Relaxed surfaces of VMg3S4 (R-3m)

Miller indices refer to the conventional cell with roughly a = 3.6 Å, c = 35.9 Å. A slab's termination, or an adsorbate's site, needn't be the most stable one. Unless it was free, the lattice is the bulk crystal's, which may come from another functional.

A (01-18) slab (24 Mg, 32 S and 8 V atoms), relaxed in r2SCAN+rVV10:
64
Lattice="7.2623 0 0 3.6312 14.6001 0 0 0 22.3532" pbc="T T F"
S 3.629 3.654 7.215
S 7.26 3.654 7.215
S 3.663 10.895 7.239
S 7.294 10.895 7.239
S 3.638 14.579 7.202
S 7.269 14.579 7.202
S 3.66 7.304 7.283
S 7.292 7.304 7.283
Mg 1.819 1.815 7.404
Mg 5.45 1.815 7.404
Mg 5.464 12.737 7.419
Mg 9.095 12.737 7.419
Mg 1.829 5.488 7.451
Mg 5.46 5.488 7.451
V 5.5 9.094 7.457
V 9.131 9.094 7.457
Mg 3.618 3.654 9.811
Mg 7.249 3.654 9.811
Mg 3.623 10.916 9.817
Mg 7.254 10.916 9.817
Mg 3.632 14.586 9.812
Mg 7.263 14.586 9.812
S 1.815 1.826 9.915
S 5.446 1.826 9.915
V 3.571 7.289 9.85
V 7.202 7.289 9.85
S 5.409 9.065 9.903
S 9.04 9.065 9.903
S 5.449 12.754 9.918
S 9.08 12.754 9.918
S 1.78 5.494 9.956
S 5.411 5.494 9.956
S 3.629 0 12.435
S 7.261 0 12.435
S 3.667 7.261 12.397
S 7.298 7.261 12.397
S 3.632 10.929 12.438
S 7.263 10.929 12.438
Mg 1.824 1.839 12.536
Mg 5.455 1.839 12.536
S 3.669 3.69 12.45
S 7.3 3.69 12.45
V 1.876 5.466 12.503
V 5.507 5.466 12.503
Mg 5.46 9.1 12.542
Mg 9.091 9.1 12.542
Mg 5.446 12.769 12.541
Mg 9.077 12.769 12.541
Mg 3.614 0.018 14.934
Mg 7.245 0.018 14.934
V 3.578 3.661 14.896
V 7.209 3.661 14.896
Mg 3.618 7.267 14.902
Mg 7.249 7.267 14.902
Mg 3.628 10.94 14.949
Mg 7.259 10.94 14.949
S 1.784 1.86 15.115
S 5.415 1.86 15.115
S 1.786 5.451 15.07
S 5.417 5.451 15.07
S 5.449 9.1 15.138
S 9.08 9.1 15.138
S 5.44 12.776 15.151
S 9.071 12.776 15.151

A (01-15) slab (48 Mg, 64 S and 16 V atoms), relaxed in r2SCAN+rVV10 with the first 48 atoms held:
128
Lattice="7.2623 0 0 0 26.0701 0 0 0 26.1008" pbc="T T F"
Mg 1.817 5.879 11.222
Mg 5.448 5.879 11.222
Mg 3.63 18.914 11.222
Mg 7.261 18.914 11.222
S 0.001 4.077 11.575
S 3.632 4.077 11.575
S 1.814 17.112 11.575
S 5.446 17.112 11.575
Mg 1.829 2.277 11.929
Mg 5.46 2.277 11.929
Mg 3.618 15.312 11.929
Mg 7.249 15.312 11.929
S 0.037 0.471 12.279
S 3.668 0.471 12.279
S 1.779 13.506 12.279
S 5.41 13.506 12.279
V 3.57 11.758 12.665
V 7.201 11.758 12.665
V 1.876 24.793 12.665
V 5.508 24.793 12.665
S 1.779 10.01 13.05
S 5.41 10.01 13.05
S 0.037 23.045 13.05
S 3.668 23.045 13.05
Mg 3.618 8.204 13.401
Mg 7.249 8.204 13.401
Mg 1.829 21.239 13.401
Mg 5.46 21.239 13.401
S 1.814 6.404 13.754
S 5.446 6.404 13.754
S 0.001 19.439 13.754
S 3.632 19.439 13.754
Mg 3.63 4.602 14.107
Mg 7.261 4.602 14.107
Mg 1.817 17.637 14.107
Mg 5.448 17.637 14.107
S 1.814 2.8 14.46
S 5.446 2.8 14.46
S 0.001 15.835 14.46
S 3.632 15.835 14.46
Mg 3.618 1 14.814
Mg 7.249 1 14.814
Mg 1.829 14.035 14.814
Mg 5.46 14.035 14.814
S 0.037 12.229 15.164
S 3.668 12.229 15.164
S 1.779 25.264 15.164
S 5.41 25.264 15.164
S 5.446 12.285 7.206
S 0.001 25.32 7.206
S 1.818 9.109 7.83
Mg 3.869 10.58 7.776
Mg 7.027 10.583 7.777
S 3.628 22.144 7.83
Mg 1.578 23.615 7.776
Mg 5.682 23.618 7.777
S 5.449 8.701 7.943
S 7.26 21.736 7.943
Mg 0.008 7.082 8.457
Mg 3.619 7.084 8.456
Mg 1.827 20.119 8.456
Mg 5.439 20.117 8.457
S 5.448 5.289 8.628
S 1.811 5.369 8.593
S 7.261 18.324 8.628
S 3.636 18.404 8.593
Mg 7.232 3.532 9.145
Mg 3.637 3.558 9.134
Mg 1.809 16.593 9.134
Mg 5.477 16.567 9.145
S 1.821 1.797 9.359
S 5.404 1.752 9.375
S 0.043 14.787 9.375
S 3.626 14.833 9.359
V 5.464 13.03 9.628
V 7.245 26.066 9.628
V 3.584 0.108 9.884
V 1.863 13.143 9.884
S 0.036 11.316 10.168
S 3.635 11.309 10.174
S 1.812 24.344 10.174
S 5.411 24.351 10.168
Mg 1.821 9.512 10.434
Mg 3.626 22.547 10.434
Mg 5.454 9.463 10.521
Mg 7.255 22.498 10.521
S 0.011 7.698 10.884
S 3.618 7.697 10.883
S 1.829 20.732 10.883
S 5.436 20.733 10.884
V 1.904 10.505 15.603
V 5.504 10.475 15.592
V 3.543 23.54 15.603
V 7.205 23.51 15.592
S 7.249 8.699 15.941
S 5.46 21.734 15.941
S 3.717 8.706 15.955
S 1.729 21.741 15.955
Mg 5.466 6.761 16.186
Mg 7.243 19.796 16.186
Mg 1.808 6.851 16.599
Mg 3.638 19.886 16.599
S 3.656 5.106 16.7
S 7.245 5.067 16.699
S 1.791 18.141 16.7
S 5.464 18.102 16.699
Mg 1.846 3.32 16.9
Mg 5.429 3.304 16.911
Mg 0.018 16.339 16.911
Mg 3.601 16.355 16.9
S 0.012 1.571 17.436
S 3.631 1.58 17.411
S 1.816 14.615 17.411
S 5.435 14.606 17.436
Mg 3.674 12.841 17.583
Mg 7.162 12.847 17.57
Mg 1.773 25.876 17.583
Mg 5.547 25.882 17.57
S 5.386 10.941 18.122
S 1.752 11.277 18.059
S 0.061 23.976 18.122
S 3.694 24.312 18.059
V 0.206 9.46 18.224
V 3.248 9.46 18.182
V 2.199 22.495 18.182
V 5.241 22.495 18.224
S 1.753 7.784 18.896
S 3.694 20.819 18.896

A (0 1 -1 11) slab (60 Mg, 80 S and 20 V atoms), relaxed in r2SCAN+rVV10 with the first 60 atoms held:
160
Lattice="7.2623 0 0 0 33.246 0 0 0 25.8722" pbc="T T F"
V 1.876 15.395 10.968
V 5.508 15.395 10.968
V 3.57 32.018 10.968
V 7.201 32.018 10.968
S 1.779 0.545 11.213
S 5.41 0.545 11.213
S 0.037 17.168 11.213
S 3.668 17.168 11.213
Mg 3.618 2.361 11.512
Mg 7.249 2.361 11.512
Mg 1.829 18.983 11.512
Mg 5.46 18.983 11.512
S 1.814 4.171 11.805
S 5.446 4.171 11.805
S 0.001 20.794 11.805
S 3.632 20.794 11.805
Mg 3.63 5.984 12.1
Mg 7.261 5.984 12.1
Mg 1.817 22.607 12.1
Mg 5.448 22.607 12.1
S 1.814 7.796 12.394
S 5.446 7.796 12.394
S 0.001 24.419 12.394
S 3.632 24.419 12.394
Mg 3.618 9.607 12.687
Mg 7.249 9.607 12.687
Mg 1.829 26.23 12.687
Mg 5.46 26.23 12.687
S 1.779 11.422 12.986
S 5.41 11.422 12.986
S 0.037 28.045 12.986
S 3.668 28.045 12.986
V 3.57 13.196 13.231
V 7.201 13.196 13.231
V 1.876 29.818 13.231
V 5.508 29.818 13.231
S 1.779 14.969 13.476
S 5.41 14.969 13.476
S 0.037 31.592 13.476
S 3.668 31.592 13.476
Mg 1.829 0.161 13.774
Mg 5.46 0.161 13.774
Mg 3.618 16.784 13.774
Mg 7.249 16.784 13.774
S 0.001 1.972 14.067
S 3.632 1.972 14.067
S 1.814 18.595 14.067
S 5.446 18.595 14.067
Mg 1.817 3.784 14.362
Mg 5.448 3.784 14.362
Mg 3.63 20.407 14.362
Mg 7.261 20.407 14.362
S 0.001 5.597 14.657
S 3.632 5.597 14.657
S 1.814 22.22 14.657
S 5.446 22.22 14.657
Mg 1.829 7.408 14.95
Mg 5.46 7.408 14.95
Mg 3.618 24.031 14.95
Mg 7.249 24.031 14.95
S 5.455 8.991 7.005
S 7.254 25.614 7.005
Mg 3.871 10.66 7.677
Mg 7.038 10.664 7.676
S 1.826 12.133 7.7
Mg 1.576 27.283 7.677
Mg 5.671 27.287 7.676
S 3.62 28.756 7.7
S 5.454 12.523 7.84
S 7.255 29.146 7.84
Mg 0 14.143 8.328
Mg 3.603 14.124 8.319
Mg 1.844 30.747 8.319
Mg 5.447 30.766 8.328
S 1.798 15.845 8.407
S 5.418 15.905 8.424
S 0.029 32.528 8.424
S 3.649 32.468 8.407
V 1.854 0.995 8.826
V 5.494 0.993 8.827
V 3.593 17.618 8.826
V 7.215 17.616 8.827
S 0.024 2.762 8.917
S 3.662 2.756 8.912
S 1.785 19.379 8.912
S 5.423 19.385 8.917
Mg 1.832 4.537 9.331
Mg 5.456 8.12 9.325
Mg 3.614 21.16 9.331
Mg 7.253 24.743 9.325
Mg 5.461 4.55 9.35
Mg 7.248 21.173 9.35
S 0.028 6.344 9.464
S 3.62 6.343 9.465
S 1.827 22.966 9.465
S 5.418 22.967 9.464
Mg 1.823 8.046 9.953
Mg 3.623 24.669 9.953
S 0.024 9.963 10.077
S 3.617 9.959 10.077
S 1.829 26.582 10.077
S 5.422 26.586 10.077
Mg 1.832 11.759 10.325
Mg 3.615 28.382 10.325
Mg 5.466 11.821 10.417
Mg 7.243 28.444 10.417
S 0.062 13.606 10.756
S 3.65 13.603 10.754
S 1.796 30.226 10.754
S 5.385 30.229 10.756
S 0.068 9.258 15.227
S 3.656 9.257 15.224
S 1.791 25.88 15.224
S 5.379 25.881 15.227
V 1.88 11.039 15.527
V 5.515 11 15.497
V 7.194 27.623 15.497
V 3.567 27.662 15.527
S 0.068 12.824 15.76
S 3.651 12.832 15.755
S 5.378 29.447 15.76
S 1.795 29.455 15.755
Mg 1.826 14.736 15.915
Mg 3.621 31.359 15.915
S 0.019 16.435 16.4
S 3.61 16.434 16.404
S 1.837 33.057 16.404
S 5.428 33.058 16.4
Mg 0 1.604 16.54
Mg 5.454 14.676 16.548
Mg 5.446 18.227 16.54
Mg 7.255 31.299 16.548
Mg 3.626 1.615 16.56
Mg 1.821 18.238 16.56
S 1.808 3.38 17.003
S 5.445 3.373 17.003
S 0.002 19.996 17.003
S 3.639 20.003 17.003
Mg 3.635 5.176 17.101
Mg 7.237 5.179 17.101
Mg 1.811 21.799 17.101
Mg 5.472 21.802 17.101
S 5.424 6.997 17.518
S 0.023 23.62 17.518
S 1.796 6.956 17.556
V 0.039 8.729 17.604
V 3.518 8.748 17.605
S 3.65 23.579 17.556
V 1.929 25.371 17.605
V 5.408 25.352 17.604
S 5.428 10.281 17.988
S 0.019 26.904 17.988
S 1.808 10.67 18.11
Mg 3.871 12.138 18.139
Mg 7.013 12.128 18.14
S 3.638 27.293 18.11
Mg 1.576 28.761 18.139
Mg 5.696 28.751 18.14
S 5.45 13.801 18.852
S 7.259 30.423 18.852
